Relaxed surfaces of Cu5Zn8 (I-43m)

Miller indices refer to the conventional cell with roughly a = 8.9 Å. A slab's termination, or an adsorbate's site, needn't be the most stable one. Unless it was free, the lattice is the bulk crystal's, which may come from another functional.

A (110) slab with O added as an adsorbate (Cu20OZn32), relaxed in RPBE with the first 35 atoms held:
53
Lattice="7.7822 0 0 -2.5941 7.3371 0 0 0 25.2328" pbc="T T F"
Zn 3.152 1.351 5.87
Zn 0.224 3.422 5.87
Zn 2.795 3.952 5.899
Cu 5.813 1.251 6.044
Zn 5.407 3.78 5.989
Cu -0.758 5.898 6.044
Zn 1.761 6.358 5.989
Cu 4.299 6.079 6.105
Zn 0.558 0.79 6.405
Cu 2.734 0.006 8.131
Zn 4.355 2.231 8.138
Cu 1.799 2.544 8.056
Cu -0.905 2.579 8.131
Zn 0.652 4.849 8.138
Zn 5.762 5.511 8.168
Zn 3.275 7.269 8.168
Cu 3.3 4.667 8.373
Zn 0.499 0.705 9.263
Zn 5.435 3.722 10.124
Zn 1.698 6.365 10.124
Zn 2.959 1.409 10.288
Zn 0.342 3.259 10.288
Cu 4.315 6.103 10.311
Cu 5.908 1.249 10.434
Cu -0.792 5.987 10.434
Zn 2.862 4.047 10.819
Zn 0.267 0.378 11.914
Cu 4.397 2.318 12.298
Cu 0.72 4.918 12.298
Cu 1.721 2.434 12.422
Zn 5.553 5.077 12.444
Zn 2.936 6.928 12.444
Zn 2.841 0.053 12.609
Zn -0.897 2.696 12.609
Zn 3.093 4.374 13.47
Cu 0.699 0.988 14.41
Zn 3.178 1.83 14.526
Zn 0.666 3.606 14.526
Cu 4.403 6.227 14.527
Zn 5.844 1.161 14.634
Cu 5.324 3.69 14.611
Zn -0.853 5.897 14.634
Cu 1.704 6.249 14.611
Zn 3.087 4.365 16.163
Cu 1.681 2.377 16.608
Zn 2.819 0.113 16.676
Cu 4.44 2.189 16.66
Zn -0.833 2.695 16.676
Cu 0.583 4.916 16.66
Zn 0.263 0.373 17
Zn 5.7 4.903 16.968
Zn 2.722 7.009 16.968
O 4.385 6.202 17.68

A (110) slab with O added as an adsorbate (Cu20OZn32), relaxed in RPBE with the first 35 atoms held:
53
Lattice="7.7822 0 0 -2.5941 7.3371 0 0 0 25.2328" pbc="T T F"
Zn 3.152 1.351 5.87
Zn 0.224 3.422 5.87
Zn 2.795 3.952 5.899
Cu 5.813 1.251 6.044
Zn 5.407 3.78 5.989
Cu -0.758 5.898 6.044
Zn 1.761 6.358 5.989
Cu 4.299 6.079 6.105
Zn 0.558 0.79 6.405
Cu 2.734 0.006 8.131
Zn 4.355 2.231 8.138
Cu 1.799 2.544 8.056
Cu -0.905 2.579 8.131
Zn 0.652 4.849 8.138
Zn 5.762 5.511 8.168
Zn 3.275 7.269 8.168
Cu 3.3 4.667 8.373
Zn 0.499 0.705 9.263
Zn 5.435 3.722 10.124
Zn 1.698 6.365 10.124
Zn 2.959 1.409 10.288
Zn 0.342 3.259 10.288
Cu 4.315 6.103 10.311
Cu 5.908 1.249 10.434
Cu -0.792 5.987 10.434
Zn 2.862 4.047 10.819
Zn 0.267 0.378 11.914
Cu 4.397 2.318 12.298
Cu 0.72 4.918 12.298
Cu 1.721 2.434 12.422
Zn 5.553 5.077 12.444
Zn 2.936 6.928 12.444
Zn 2.841 0.053 12.609
Zn -0.897 2.696 12.609
Zn 3.093 4.374 13.47
Cu 0.62 1.07 14.355
Zn 5.707 1.195 14.43
Zn -0.866 5.965 14.546
Zn 3.104 1.818 14.587
Zn 0.668 3.679 14.573
Cu 5.36 3.699 14.602
Cu 1.674 6.244 14.626
Cu 4.38 6.244 14.702
Zn 3.028 4.589 16.303
Zn -0.832 2.49 16.59
Cu 1.701 2.471 16.617
Cu 4.395 2.401 16.705
Cu 0.505 4.921 16.737
Zn 0.395 0.191 16.758
Zn 2.974 7.318 16.79
Zn 5.558 4.771 16.964
Zn 3.05 0.308 17.136
O -0.885 6.162 17.625
